Relaxed crystal structures

HfGeTe4 (Pmn21), relaxed in r2SCAN+rVV10:
{"group": "Pmn2_1", "cell": {"a": 3.976, "b": 8.621, "c": 10.994}, "sites": [["Hf", "2a", 0, 0.1828, 0.25], ["Ge", "2a", 0, 0.9635, 0.4399], ["Te", "2a", 0, 0.713, 0.9356], ["Te", "2a", 0, 0.5694, 0.7132], ["Te", "2a", 0, 0.0514, 0.6744], ["Te", "2a", 0, 0.2398, 0.976]]}

HfSiTe4 (Cmc21), relaxed in r2SCAN+rVV10:
{"group": "Cmc2_1", "cell": {"a": 3.967, "b": 16.057, "c": 10.93}, "sites": [["Hf", "4a", 0, 0.3449, 0.25], ["Si", "4a", 0, 0.2309, 0.4398], ["Te", "4a", 0, 0.8976, 0.4371], ["Te", "4a", 0, 0.9793, 0.2169], ["Te", "4a", 0, 0.7206, 0.1684], ["Te", "4a", 0, 0.3742, 0.9723]]}

HfGeTe3 (R-3), relaxed in r2SCAN+rVV10:
{"group": "R-3", "cell": {"a": 7.215, "c": 20.275}, "sites": [["Hf", "6c", 0, 0, 0.1594], ["Ge", "6c", 0, 0, 0.3506], ["Te", "18f", 0.3218, 0.0126, 0.2487]]}

HfGeTe3 (C2/m), relaxed in r2SCAN+rVV10:
{"group": "C2/m", "cell": {"a": 7.163, "b": 12.365, "c": 7.27, "beta": 108.9}, "sites": [["Hf", "4g", 0, 0.1572, 0], ["Ge", "4h", 0, 0.3205, 0.5], ["Te", "4i", 0.2407, 0, 0.2421], ["Te", "8j", 0.2457, 0.3268, 0.2427]]}

HfAs2Te3 (Cmc21), relaxed in r2SCAN+rVV10:
{"group": "Cmc2_1", "cell": {"a": 3.898, "b": 15.839, "c": 10.765}, "sites": [["Hf", "4a", 0, 0.3449, 0.25], ["As", "4a", 0, 0.2203, 0.4479], ["As", "4a", 0, 0.3755, 0.9886], ["Te", "4a", 0, 0.9034, 0.4361], ["Te", "4a", 0, 0.9818, 0.2091], ["Te", "4a", 0, 0.7148, 0.1761]]}
